Relaxed structures from a DFT study of the aqueous cleavage of the Si-O bond of Si(OSiH3)2(OH)-OSiH3 (a cluster model of SiO2) by NH2OH (by its O); 3 further explicit waters

They can include metastable forms and fragments. Learned potentials proposed many of the starting structures.

The reactants' complex (19 H, 1 N, 8 O and 4 Si atoms, singlet), relaxed in B3LYP-D4 in a continuum of water:
32
pbc="F F F"
O -0.446 -0.235 1.404
Si 0.634 -0.622 0.315
O 0.088 -1.767 -0.756
Si 0.582 -3.276 -1.232
O 1.999 -1.26 0.97
Si 2.674 -1.648 2.42
O 1.091 0.66 -0.591
Si 1.404 1.3 -2.066
O -2.85 0.305 1.004
N -2.867 1.114 -0.139
O -0.091 2.13 2.568
O -2.079 -0.638 -2.158
O -1.255 3.306 0.413
H -1.838 0.056 1.163
H 0.636 -4.188 -0.065
H -0.412 -3.765 -2.213
H 1.921 -3.201 -1.863
H 3.991 -2.27 2.153
H 2.857 -0.428 3.245
H 1.81 -2.606 3.153
H 0.916 0.399 -3.139
H 2.865 1.504 -2.221
H 0.715 2.61 -2.168
H -3.833 1.433 -0.28
H -2.57 0.557 -0.983
H -2.249 1.964 -0.008
H -0.168 1.209 2.181
H 0.858 2.275 2.694
H -1.313 -1.093 -1.747
H -1.73 -0.249 -2.975
H -0.588 3.462 -0.273
H -0.75 2.964 1.197

The products' complex (19 H, 1 N, 8 O and 4 Si atoms, singlet), relaxed in B3LYP-D4 in a continuum of water:
32
pbc="F F F"
O -0.666 1.499 -0.331
Si 0.898 1.107 -0.167
O 1.223 -0.123 -1.163
Si 1.059 -0.867 -2.625
O 1.883 2.353 -0.466
Si 3.24 2.904 -1.229
O -0.654 -2.337 0.58
Si 0.222 -3.65 0.098
O 1.258 0.706 1.401
N 0.493 -0.342 2.017
O -3.582 0.224 1.769
O -2.492 -0.653 -0.592
O -2.059 2.475 1.665
H -1.155 1.938 0.433
H -0.068 -1.824 -2.572
H 2.318 -1.586 -2.92
H 0.8 0.151 -3.671
H 2.939 4.234 -1.804
H 3.623 1.958 -2.304
H 4.339 3.017 -0.242
H 0.534 -4.539 1.248
H -0.605 -4.389 -0.882
H 1.504 -3.243 -0.533
H -0.2 -1.594 1.093
H 1.153 -0.777 2.669
H -3.279 -0.147 0.899
H -0.205 0.134 2.6
H -4.535 0.367 1.668
H -1.896 -1.362 -0.259
H -1.895 0.12 -0.665
H -2.656 1.694 1.805
H -1.541 2.554 2.481

An intermediate (19 H, 1 N, 8 O and 4 Si atoms, singlet), relaxed in B3LYP-D4 in a continuum of water:
32
pbc="F F F"
O -0.738 -0.888 -1.787
Si 0.402 -0.714 -0.58
O 0.662 -1.88 0.589
Si 1.817 -3.048 0.723
O 1.672 -1.278 -1.6
Si 1.855 -1.798 -3.133
O 1.151 0.747 -0.257
Si 2.632 1.328 -0.684
O -1.034 -0.103 0.473
N -0.682 0.177 1.789
O -3.48 3.181 1.544
O -2.075 2.224 -0.589
O -2.956 1.008 3.09
H -1.652 -0.677 -1.55
H 3.181 -2.469 0.779
H 1.55 -3.757 1.999
H 1.742 -4.028 -0.387
H 3.289 -2.128 -3.338
H 1.053 -3.02 -3.408
H 1.471 -0.759 -4.125
H 2.77 1.465 -2.155
H 3.729 0.476 -0.165
H 2.748 2.674 -0.072
H -1.312 2.769 -0.836
H -0.262 -0.663 2.218
H 0.018 0.936 1.817
H -3.241 1.796 2.557
H -4.4 3.309 1.269
H -2.999 2.897 0.724
H -1.686 1.39 -0.232
H -3.676 0.365 3
H -1.548 0.468 2.326

An intermediate (19 H, 1 N, 8 O and 4 Si atoms, singlet), relaxed in B3LYP-D4 in a continuum of water:
32
pbc="F F F"
O 0.133 0.162 -1.717
Si -0.495 -0.245 -0.234
O 0.55 -0.83 0.936
Si 0.661 -2.41 1.446
O -2.031 0.085 0.304
Si -3.484 -0.695 0.216
O -0.128 1.516 0.325
Si -1.23 2.48 1.172
O -1 -1.86 -0.762
N -0.485 -2.333 -2.006
O 2.84 0.562 1.831
O 2.158 2.465 0.037
O 2.415 1.459 -2.464
H 3.578 -0.045 1.669
H -0.628 -2.895 1.987
H 1.146 -3.311 0.375
H 1.665 -2.394 2.537
H -3.469 -1.956 0.993
H -3.868 -0.97 -1.188
H -4.478 0.228 0.815
H -0.45 3.704 1.473
H -2.39 2.838 0.333
H -1.638 1.839 2.437
H 2.21 2.09 -3.17
H -1.289 -2.72 -2.508
H 0.126 -3.126 -1.786
H 2.038 0.07 1.545
H 1.562 0.998 -2.269
H 0.842 1.926 0.174
H 2.633 1.851 0.649
H 0.097 -0.667 -2.268
H 2.409 2.188 -0.881
